Relaxed structures: Fm-3m LaTe(100) on Pnma SrCO3(101)

5 cells of LaTe(100) on 2 of SrCO3(101), with [031] along [010]; the film is strained by +0.5% and −0.1% in the plane and +0.2% along its normal. The learned potential PET-MAD placed the film on the substrate, for up to three pairs of terminations. DFT then relaxed up to 6 Å on each side of the interface, with the rest of the substrate held and the rest of the film rigid, and the same atoms of each slab alone.

The interface (32 C, 20 La, 96 O, 32 Sr and 20 Te atoms), relaxed in r2SCAN+rVV10:
200
Lattice="10.2148 0 0 0 10.2787 0 0 0 44.8" pbc="T T F"
O 2.699 10.059 6.962
O 4.949 10.053 6.967
O 7.807 10.059 6.962
O 10.057 10.053 6.967
C 3.825 0.295 7.284
C 8.932 0.295 7.284
Sr 1.27 1.914 7.445
Sr 6.378 1.914 7.445
O 0.164 4.204 7.79
O 2.385 4.184 7.816
O 5.272 4.204 7.79
O 7.492 4.184 7.816
O 3.827 1.422 7.944
O 8.934 1.422 7.944
C 1.277 4.77 8.065
C 6.384 4.77 8.065
Sr 1.274 8.334 8.102
Sr 6.381 8.334 8.102
O 1.282 5.925 8.673
O 6.389 5.925 8.673
O 3.829 7.765 8.802
O 8.937 7.765 8.802
Sr 3.829 5.321 9.585
Sr 8.936 5.321 9.585
C 3.829 8.764 9.606
C 8.936 8.764 9.606
O 1.277 1.886 9.88
O 6.384 1.886 9.88
O 2.717 9.292 9.986
O 4.94 9.289 9.99
O 7.824 9.292 9.986
O 10.048 9.289 9.99
Sr 3.83 1.368 10.545
Sr 8.938 1.368 10.545
C 1.278 3.012 10.513
C 6.385 3.012 10.513
O 2.391 3.546 10.862
O 7.498 3.546 10.862
O 0.164 3.553 10.85
O 5.271 3.553 10.85
O 2.717 6.633 11.739
O 4.944 6.63 11.744
O 7.825 6.633 11.739
O 10.051 6.63 11.744
C 3.831 7.151 12.124
C 8.938 7.151 12.124
Sr 1.277 8.806 12.073
Sr 6.384 8.806 12.073
O 0.158 0.875 12.61
O 2.395 0.875 12.61
O 5.266 0.875 12.61
O 7.503 0.875 12.61
O 3.831 8.241 12.815
O 8.938 8.241 12.815
Sr 1.277 4.817 12.883
Sr 6.384 4.817 12.883
C 1.277 1.408 12.983
C 6.384 1.408 12.983
O 3.831 4.31 13.665
O 8.938 4.31 13.665
O 1.277 2.426 13.776
O 6.384 2.426 13.776
C 3.831 5.328 14.458
C 8.938 5.328 14.458
Sr 3.831 1.919 14.558
Sr 8.938 1.919 14.558
O 1.277 8.774 14.626
O 6.384 8.774 14.626
O 2.712 5.861 14.831
O 4.949 5.861 14.831
O 7.82 5.861 14.831
O 10.056 5.861 14.831
C 1.277 9.864 15.316
C 6.384 9.864 15.316
Sr 3.831 8.209 15.368
Sr 8.938 8.209 15.368
O 0.158 0.116 15.692
O 2.395 0.116 15.692
O 5.266 0.116 15.692
O 7.503 0.116 15.692
O 2.712 3.217 16.586
O 4.949 3.217 16.586
O 7.82 3.217 16.586
O 10.056 3.217 16.586
Sr 1.277 5.403 16.91
Sr 6.384 5.403 16.91
C 3.831 3.748 16.962
C 8.938 3.748 16.962
O 0.158 7.751 17.447
O 2.395 7.751 17.447
O 5.266 7.751 17.447
O 7.503 7.751 17.447
Sr 1.277 1.415 17.72
Sr 6.384 1.415 17.72
O 3.831 4.838 17.652
O 8.938 4.838 17.652
C 1.277 8.283 17.82
C 6.384 8.283 17.82
O 3.831 0.907 18.502
O 8.938 0.907 18.502
O 1.277 9.302 18.613
O 6.384 9.302 18.613
C 3.831 1.925 19.295
C 8.938 1.925 19.295
Sr 3.831 8.794 19.395
Sr 8.938 8.794 19.395
O 1.277 5.37 19.463
O 6.384 5.37 19.463
O 2.712 2.458 19.668
O 4.949 2.458 19.668
O 7.82 2.458 19.668
O 10.056 2.458 19.668
C 1.27 6.462 20.144
Sr 3.811 4.798 20.25
Sr 8.924 4.8 20.201
C 6.378 6.431 20.194
O 0.156 6.994 20.502
O 2.385 6.989 20.516
O 5.262 6.947 20.58
O 7.486 6.95 20.604
O 2.735 10.133 21.323
O 10.057 10.101 21.31
O 4.944 9.965 21.619
O 7.848 9.954 21.602
Sr 6.405 1.933 21.71
Sr 1.28 2.025 21.712
C 3.832 0.319 21.803
C 8.961 0.302 21.779
O 0.125 4.447 22.218
O 8.964 1.457 22.347
O 5.247 4.243 22.323
O 7.483 4.269 22.295
O 3.851 1.448 22.414
O 2.345 4.379 22.413
Sr 1.317 8.345 22.538
C 6.364 4.765 22.693
C 1.211 4.949 22.683
Sr 6.331 8.131 22.729
O 6.363 5.75 23.518
O 1.182 5.979 23.451
O 3.877 7.497 23.538
O 8.446 7.825 24.088
O 9.981 9.452 24.127
O 1.37 1.744 24.208
O 6.487 1.828 24.223
O 2.85 9.356 24.192
Sr 8.887 5.379 24.292
C 3.804 8.521 24.325
Sr 3.806 5.146 24.38
C 8.912 8.926 24.582
Sr 9.135 1.511 24.821
Sr 3.979 1.122 24.918
C 1.429 2.857 24.871
C 6.453 2.906 24.926
O 0.422 3.633 24.899
O 4.752 8.75 25.183
O 5.332 3.383 25.321
O 7.547 3.481 25.295
O 2.528 3.12 25.505
O 8.256 9.558 25.503
Te 7.637 6.927 27.566
Te 1.516 9.254 27.696
La 6.529 4.002 27.826
Te 3.531 5.208 27.831
La 4.636 8.196 27.819
Te 5.546 0.962 27.865
Te 9.585 2.903 27.958
La 8.556 9.922 28.035
La 2.468 2.167 28.169
La 0.475 6.106 28.168
La 7.604 7.126 30.921
La 1.442 9.152 31.017
La 5.523 0.921 31.113
Te 6.553 4.028 31.113
La 3.459 5.051 31.096
Te 4.519 8.124 31.121
La 9.65 2.995 31.154
Te 8.601 10.201 31.237
Te 2.479 1.943 31.29
Te 0.412 6.087 31.276
Te 5.525 0.942 34.318
Te 9.611 2.997 34.318
Te 3.482 5.053 34.318
Te 7.568 7.109 34.318
Te 1.439 9.164 34.318
La 2.462 1.968 34.473
La 6.548 4.024 34.473
La 0.419 6.08 34.473
La 4.505 8.136 34.473
La 8.591 10.191 34.473
La 5.533 0.944 37.39
La 9.619 2.999 37.39
La 3.49 5.055 37.39
La 7.576 7.111 37.39
La 1.447 9.167 37.39
Te 2.469 1.971 37.801
Te 6.555 4.027 37.801
Te 0.426 6.083 37.801
Te 4.512 8.138 37.801
Te 8.598 10.194 37.801

The strained slab of Fm-3m LaTe(100) alone (20 La and 20 Te atoms), relaxed in r2SCAN+rVV10:
40
Lattice="10.2148 0 0 0 10.2787 0 0 0 24" pbc="T T F"
Te 5.429 0.956 6.93
Te 9.514 3.011 6.93
Te 3.386 5.067 6.93
Te 7.471 7.123 6.93
Te 1.343 9.179 6.93
La 2.364 1.984 7.362
La 6.45 4.04 7.362
La 0.321 6.095 7.362
La 4.407 8.151 7.362
La 8.493 10.207 7.362
La 5.427 0.956 10.255
La 9.513 3.012 10.255
La 3.384 5.067 10.255
La 7.47 7.123 10.255
La 1.341 9.179 10.255
Te 2.363 1.984 10.482
Te 6.449 4.04 10.482
Te 0.32 6.095 10.482
Te 4.406 8.151 10.482
Te 8.492 10.207 10.482
Te 5.429 0.963 13.541
Te 9.515 3.019 13.541
Te 3.386 5.074 13.541
Te 7.472 7.13 13.541
Te 1.343 9.186 13.541
La 2.367 1.99 13.696
La 6.452 4.045 13.696
La 0.324 6.101 13.696
La 4.41 8.157 13.696
La 8.495 10.213 13.696
La 5.437 0.965 16.614
La 9.523 3.021 16.614
La 3.394 5.077 16.614
La 7.48 7.132 16.614
La 1.351 9.188 16.614
Te 2.373 1.992 17.024
Te 6.459 4.048 17.024
Te 0.33 6.104 17.024
Te 4.416 8.16 17.024
Te 8.502 10.215 17.024
